Relaxed crystal structures

MgHfF6 (R-3), relaxed in r2SCAN:
{"group": "R-3", "cell": {"a": 5.498, "c": 13.786}, "sites": [["Mg", "3a", 0, 0, 0], ["Hf", "3b", 0, 0, 0.5], ["F", "18f", -0.0022, 0.4366, 0.2504]]}

LiTaF6 (R-3), relaxed in r2SCAN:
{"group": "R-3", "cell": {"a": 5.205, "c": 13.618}, "sites": [["Li", "3a", 0, 0, 0], ["Ta", "3b", 0, 0, 0.5], ["F", "18f", 0.0088, 0.4025, 0.2475]]}

ZnHfF6 (R-3), relaxed in r2SCAN:
{"group": "R-3", "cell": {"a": 5.357, "c": 13.996}, "sites": [["Zn", "3a", 0, 0, 0], ["Hf", "3b", 0, 0, 0.5], ["F", "18f", 0.0007, 0.4002, 0.2494]]}

Lu(BF4)F2 (Pnma), relaxed in r2SCAN:
{"group": "Pnma", "cell": {"a": 11.109, "b": 5.616, "c": 6.634}, "sites": [["Lu", "4c", 0.0581, 0.25, 0.1277], ["B", "4c", 0.1378, 0.75, 0.4431], ["F", "8d", -0.086, -0.0028, 0.1148], ["F", "8d", 0.1451, 0.5468, 0.3193], ["F", "4c", 0.2325, 0.75, 0.5797], ["F", "4c", 0.0274, 0.75, 0.5437]]}

Lu(BF4)F2 (P21/m), relaxed in r2SCAN:
{"group": "P2_1/m", "cell": {"a": 6.151, "b": 5.642, "c": 6.841, "beta": 112.53}, "sites": [["Lu", "2e", 0.1049, 0.25, 0.1609], ["B", "2e", 0.268, 0.75, 0.5319], ["F", "4f", -0.176, -0.0014, 0.0428], ["F", "4f", 0.2614, 0.548, 0.4084], ["F", "2e", 0.4754, 0.75, 0.7106], ["F", "2e", 0.0716, 0.75, 0.5854]]}

Lu(BF4)F2 (Pca21), relaxed in r2SCAN:
{"group": "Pca2_1", "cell": {"a": 8.04, "b": 6.434, "c": 8.018}, "sites": [["Lu", "4a", 0.0191, 0.0978, 0], ["B", "4a", 0.3771, 0.3916, 0.1408], ["F", "4a", 0.4779, 0.2746, 0.0362], ["F", "4a", 0.2103, 0.3306, 0.1265], ["F", "4a", 0.4266, 0.3659, 0.309], ["F", "4a", 0.3882, 0.6021, 0.098], ["F", "4a", 0.2579, -0.0413, -0.0143], ["F", "4a", -0.0012, 0.0314, 0.2562]]}

Lu(BF4)F2 (Pbca), relaxed in r2SCAN:
{"group": "Pbca", "cell": {"a": 12.96, "b": 8.114, "c": 8.121}, "sites": [["Lu", "8c", 0.7948, 0.5169, 0.6558], ["B", "8c", 0.9422, 0.8667, 0.802], ["F", "8c", 0.887, 0.9714, 0.6984], ["F", "8c", 0.9174, 0.7023, 0.7721], ["F", "8c", 0.9187, 0.9026, 0.968], ["F", "8c", 0.0483, 0.8885, 0.7777], ["F", "8c", 0.729, 0.7562, 0.6462], ["F", "8c", 0.7711, 0.5022, 0.9136]]}

LuAlF6 (Pn-3), relaxed in r2SCAN:
{"group": "Pn-3", "origin": 2, "cell": {"a": 7.76}, "sites": [["Lu", "4b", 0, 0, 0], ["Al", "4c", 0.5, 0.5, 0.5], ["F", "24h", 0.2713, 0.0315, -0.0279]]}

LuAlF6 (P21/c), relaxed in r2SCAN:
{"group": "P2_1/n", "cell": {"a": 5.409, "b": 5.514, "c": 7.72, "beta": 89.98}, "sites": [["Lu", "2a", 0, 0, 0], ["Al", "2d", 0, 0, 0.5], ["F", "4e", 0.2378, 0.304, -0.0355], ["F", "4e", 0.3063, -0.2381, -0.0348], ["F", "4e", 0.0704, 0.0093, 0.2715]]}

LuAlF6 (P42/mcm), relaxed in r2SCAN:
{"group": "P4_2/mcm", "cell": {"a": 4.631, "c": 8.132}, "sites": [["Al", "2a", 0, 0, 0], ["Lu", "2d", 0.5, 0.5, 0.25], ["F", "4i", 0.2826, 0.2826, 0], ["F", "8o", 0.2026, 0.2026, 0.3505]]}

LuAlF6 (Pca21), relaxed in r2SCAN:
{"group": "Pca2_1", "cell": {"a": 8.209, "b": 6.646, "c": 8.267}, "sites": [["Lu", "4a", 0.0114, 0.0868, 0], ["Al", "4a", 0.3749, 0.3952, 0.1449], ["F", "4a", 0.4913, 0.2662, 0.0136], ["F", "4a", 0.1794, 0.3172, 0.1388], ["F", "4a", 0.4396, 0.3664, 0.3377], ["F", "4a", 0.3679, 0.6409, 0.0956], ["F", "4a", 0.258, -0.0118, -0.0241], ["F", "4a", -0.0104, 0.0001, 0.2475]]}
